Relaxed surfaces of AlIn3N4 (I-42m)

Miller indices refer to the conventional cell with roughly a = 4.8 Å, c = 9.7 Å. A slab's termination, or an adsorbate's site, needn't be the most stable one. Unless it was free, the lattice is the bulk crystal's, which may come from another functional.

A (110) slab (3 Al, 9 In and 12 N atoms), relaxed in r2SCAN with the first 8 atoms held:
24
Lattice="5.9026 0 0 -1.9272 5.5791 0 0 0 23.0652" pbc="T T F"
In 0 0 10.595
N 0.189 2.167 10.595
Al 1.988 2.79 10.595
N 1.989 4.693 10.595
N 2.886 2.149 12.146
In 2.951 0 12.308
In -0.964 2.79 12.308
N -1.028 4.939 12.47
N 0.037 1.885 7.141
N 2.206 4.929 7.141
In 1.814 2.913 7.319
Al 5.737 0.118 7.443
N -0.994 4.914 8.711
In 2.957 0.016 8.829
In 4.926 2.779 8.829
N 2.898 2.141 9.046
In 1.975 2.798 14.041
N 0.013 1.897 14.052
N 2.187 4.948 14.052
Al -1.917 5.572 14.059
In 2.812 0.122 15.594
In 4.778 2.881 15.594
N -1.011 4.927 15.565
N 2.884 2.151 15.908

A (102) slab (6 Al, 18 In and 24 N atoms), relaxed in r2SCAN:
48
Lattice="4.8441 0 0 0 13.6489 0 0 0 23.171" pbc="T T F"
N 1.228 3.432 7.154
N 1.349 7.015 7.3
N 1.415 10.099 7.346
In 2.259 5.186 7.446
N 1.061 13.63 7.428
In 2.25 1.665 7.482
In 2.254 11.958 7.481
Al 2.245 8.539 7.632
N 3.585 8.539 8.908
N 3.787 1.558 9.007
In 0.031 3.411 8.971
In 0.017 6.815 8.985
In 0.011 10.26 8.96
N 3.764 12.1 9.009
Al 0.018 13.642 8.993
N 3.569 5.101 9.167
N 1.121 0.004 10.58
In 2.454 1.698 10.739
N 1.35 3.549 10.712
Al 2.457 5.1 10.743
N 1.367 6.66 10.727
In 2.449 8.527 10.778
In 2.445 11.924 10.757
N 1.112 10.214 10.866
N 3.534 5.101 12.305
In 0.023 3.391 12.414
In 0.026 6.789 12.393
N 3.789 8.656 12.444
Al 0.035 10.215 12.428
In 0.032 13.618 12.432
N 3.772 11.767 12.459
N 3.543 1.663 12.591
N 1.147 10.215 14.004
N 1.364 0.109 14.164
Al 2.44 1.674 14.178
N 1.342 3.216 14.162
In 2.433 5.056 14.211
In 2.439 8.501 14.186
In 2.453 11.905 14.2
N 1.163 6.777 14.263
Al 4.667 6.777 15.539
In 4.672 0.002 15.689
N 3.483 1.685 15.743
In 4.676 3.358 15.69
In 4.681 10.13 15.725
N 3.837 5.217 15.825
N 3.772 8.301 15.871
N 3.65 11.884 16.017

A (111) slab (7 Al, 21 In and 28 N atoms), relaxed in r2SCAN with the first 20 atoms held:
56
Lattice="6.8506 0 0 -3.4253 10.2061 0 0 0 25.1969" pbc="T T F"
Al 0 9.057 10.767
In 3.425 9.057 10.767
N 3.425 5.047 10.985
N 0 4.939 11.29
In -1.713 6.218 11.574
In 1.713 6.218 11.574
N 1.551 2.339 12.01
N 5.3 2.339 12.01
Al 0 3.379 12.38
In 3.425 3.379 12.38
N 0 9.576 12.598
N 3.425 9.467 12.903
In 1.713 0.54 13.187
In 5.138 0.54 13.187
N -1.875 6.867 13.623
N 1.875 6.867 13.623
In 0 7.907 13.994
Al 3.425 7.907 13.994
N 0 3.898 14.212
N 3.425 3.789 14.517
N -1.873 9.309 7.214
N 1.873 9.309 7.214
In 0 9.984 7.641
Al 3.425 9.994 7.783
N 0 6.328 7.969
In -1.741 7.391 8.217
In 1.741 7.391 8.217
N 3.425 6.195 8.292
N 1.875 3.56 8.895
N 4.976 3.56 8.895
In 0 4.513 9.004
Al 3.425 4.548 9.126
N 0 0.586 9.445
N 3.425 0.431 9.738
In 1.739 1.743 9.89
In 5.112 1.743 9.89
N -1.56 8.041 10.436
N 1.56 8.041 10.436
In 1.738 5.074 14.781
In 5.113 5.074 14.781
N 1.879 1.176 15.31
N 4.971 1.176 15.31
In 0 2.236 15.591
Al 3.425 2.24 15.653
N 3.425 8.419 15.841
N 0 8.34 16.28
In -1.734 9.566 16.34
In 1.734 9.566 16.34
N -1.602 5.752 16.95
N 1.602 5.752 16.95
Al 0 6.616 16.934
N 3.425 2.724 17.464
In 3.425 6.968 17.594
N 0 2.635 17.734
In 1.707 3.78 17.812
In 5.144 3.78 17.812

A (112) slab (4 Al, 12 In and 16 N atoms), relaxed in r2SCAN with the first 16 atoms held:
32
Lattice="5.9026 0 0 0 6.8506 0 0 0 23.5949" pbc="T T F"
N 1.987 3.425 9.96
N 1.799 0 10.223
N 5.004 1.551 10.205
N 5.004 5.3 10.205
Al 0 0 10.846
In 2.951 1.713 10.846
In 0 3.425 10.846
In 2.951 5.138 10.846
N 5.901 0 12.749
N 3.016 1.875 12.995
N 5.714 3.425 13.013
N 3.016 4.976 12.995
In 3.915 0 13.635
In 0.964 1.713 13.635
Al 3.915 3.425 13.635
In 0.964 5.138 13.635
N 3.979 0 7.423
N 1.105 1.878 7.588
N 1.105 4.972 7.588
N 3.779 3.425 7.682
In 1.962 0 7.923
In 4.961 1.738 7.942
In 4.961 5.112 7.942
Al 1.988 3.425 8.06
N 3.901 3.425 15.514
N 3.746 0 15.937
N 1.012 1.573 15.898
N 1.012 5.277 15.898
Al 1.915 0 16.103
In 4.851 1.783 16.507
In 4.851 5.067 16.507
In 2.019 3.425 16.674
